Relaxed structures: P-3m1 SiTe2(01-11) on P42/mnm TiO2(100)

2 cells of SiTe2(01-11) on 4 of TiO2(100), with [2-1-10] along [01-2]; the film is strained by −1.1% and −3.8% in the plane and +1.9% along its normal. The learned potential PET-MAD placed the film on the substrate, for up to three pairs of terminations. DFT then relaxed up to 6 Å on each side of the interface, with the rest of the substrate held and the rest of the film rigid, and the same atoms of each slab alone.

The interface (64 O, 8 Si, 16 Te and 32 Ti atoms), relaxed in r2SCAN+rVV10:
120
Lattice="5.9148 4.5875 0 -5.9148 4.5875 0 0 0 44.8" pbc="T T F"
O -0.002 1.715 7.225
O -2.959 6.302 7.225
O -0.002 6.302 7.225
O 2.956 6.302 7.225
Ti -1.482 2.211 8.2
Ti 1.475 2.211 8.2
Ti -1.482 6.798 8.2
Ti 1.475 6.798 8.2
O -2.955 3.413 8.982
O 0.003 3.413 8.982
O 2.96 3.413 8.982
O 0.003 8 8.982
O -4.435 5.592 9.569
O -1.478 5.592 9.569
O 1.48 5.592 9.569
O 4.437 5.592 9.569
Ti -2.967 4.555 10.442
Ti -0.01 4.555 10.442
Ti 2.948 4.555 10.442
Ti -0.01 9.142 10.442
O -4.437 3.74 11.337
O -1.479 3.74 11.337
O 1.478 3.74 11.337
O 4.436 3.74 11.337
O 0.001 1.45 11.851
O -2.957 6.037 11.851
O 0 6.037 11.851
O 2.958 6.037 11.851
Ti -1.479 2.294 12.756
Ti 1.479 2.294 12.756
Ti -1.479 6.881 12.756
Ti 1.479 6.881 12.756
O -2.957 3.192 13.654
O 0 3.192 13.654
O 2.957 3.192 13.654
O 0 7.779 13.654
O -4.436 5.485 14.151
O -1.479 5.485 14.151
O 1.479 5.485 14.151
O 4.436 5.485 14.151
Ti 0 0 15.049
Ti -2.957 4.588 15.049
Ti 0 4.588 15.049
Ti 2.957 4.588 15.049
O -4.436 3.689 15.947
O -1.479 3.69 15.947
O 1.479 3.689 15.947
O 4.436 3.689 15.947
O 0 1.396 16.445
O -2.957 5.983 16.445
O 0 5.983 16.445
O 2.957 5.983 16.445
Ti -1.479 2.294 17.343
Ti 1.479 2.294 17.343
Ti -1.479 6.881 17.343
Ti 1.479 6.881 17.343
O -2.957 3.192 18.241
O 0 3.192 18.241
O 2.957 3.192 18.241
O 0 7.779 18.241
O -4.436 5.485 18.739
O -1.479 5.485 18.739
O 1.479 5.485 18.739
O 4.436 5.485 18.739
Ti 0 0 19.637
Ti -2.957 4.588 19.637
Ti 0 4.588 19.637
Ti 2.957 4.588 19.637
O -1.485 3.71 20.549
O 1.482 3.711 20.547
O -4.443 3.7 20.558
O 4.444 3.695 20.563
O -0.005 1.418 21.065
O -2.953 5.99 21.078
O -0.005 5.971 21.099
O 2.956 5.99 21.078
Ti 1.458 2.317 21.908
Ti -1.49 6.861 21.948
Ti 1.484 6.88 21.87
Ti -1.453 2.298 21.965
O -2.982 3.286 22.839
O 2.97 3.286 22.829
O -0.012 3.32 22.856
O 0.01 7.848 22.867
O -4.438 5.664 23.372
O 1.499 5.667 23.444
O 4.444 5.681 23.432
O -1.51 5.654 23.514
Ti -3.032 4.569 24.095
Ti 2.999 4.482 24.193
Ti 0.141 4.639 24.185
Ti -0.003 9.11 24.184
O 1.506 3.878 25.13
O 4.452 3.977 25.188
O -4.436 4.112 25.23
O -1.623 3.838 25.339
Te -0.141 6.314 26.742
Si -1.379 4.084 26.947
Te 0.357 2.549 27.97
Si 1.33 4.912 28.242
Te 3.783 4.907 28.235
Te -3.463 4.157 28.359
Te 0.587 5.634 30.585
Te -2.431 3.375 30.851
Si 3.348 5.257 30.934
Si 0.328 2.997 31.109
Te 2.982 2.634 31.205
Te 0.066 0.332 31.251
Te 0.069 3.401 33.716
Te 3.027 5.695 33.716
Si -0.255 0.762 33.992
Si 2.702 3.056 33.992
Te -3.468 4.923 34.189
Te -0.511 7.217 34.189
Te -0.518 1.118 36.699
Te 2.439 3.411 36.699
Si -3.717 5.223 36.714
Si -0.759 7.517 36.714
Te -1.291 5.15 37.622
Te 1.666 7.444 37.622

The strained slab of P-3m1 SiTe2(01-11) alone (8 Si and 16 Te atoms), relaxed in r2SCAN+rVV10:
24
Lattice="5.9148 4.5875 0 -5.9148 4.5875 0 0 0 24" pbc="T T F"
Te -1.688 5.259 6.86
Te 0.655 8.043 7.346
Te 3.302 5.4 7.708
Si -2.858 3.334 7.998
Si 0.658 5.4 7.984
Te 0.837 2.733 8.255
Te -2.523 3.503 10.541
Te 0.452 5.748 10.529
Si 0.229 3.06 10.785
Si 3.142 5.424 10.816
Te -0.118 0.444 11.027
Te 2.888 2.74 11.038
Te -0.027 3.432 13.482
Te 2.93 5.726 13.482
Si -0.352 0.793 13.758
Si 2.606 3.086 13.758
Te -3.565 4.954 13.956
Te -0.607 7.247 13.956
Te -0.615 1.148 16.465
Te 2.343 3.442 16.465
Si -3.813 5.254 16.481
Si -0.856 7.547 16.481
Te -1.388 5.18 17.389
Te 1.57 7.474 17.389
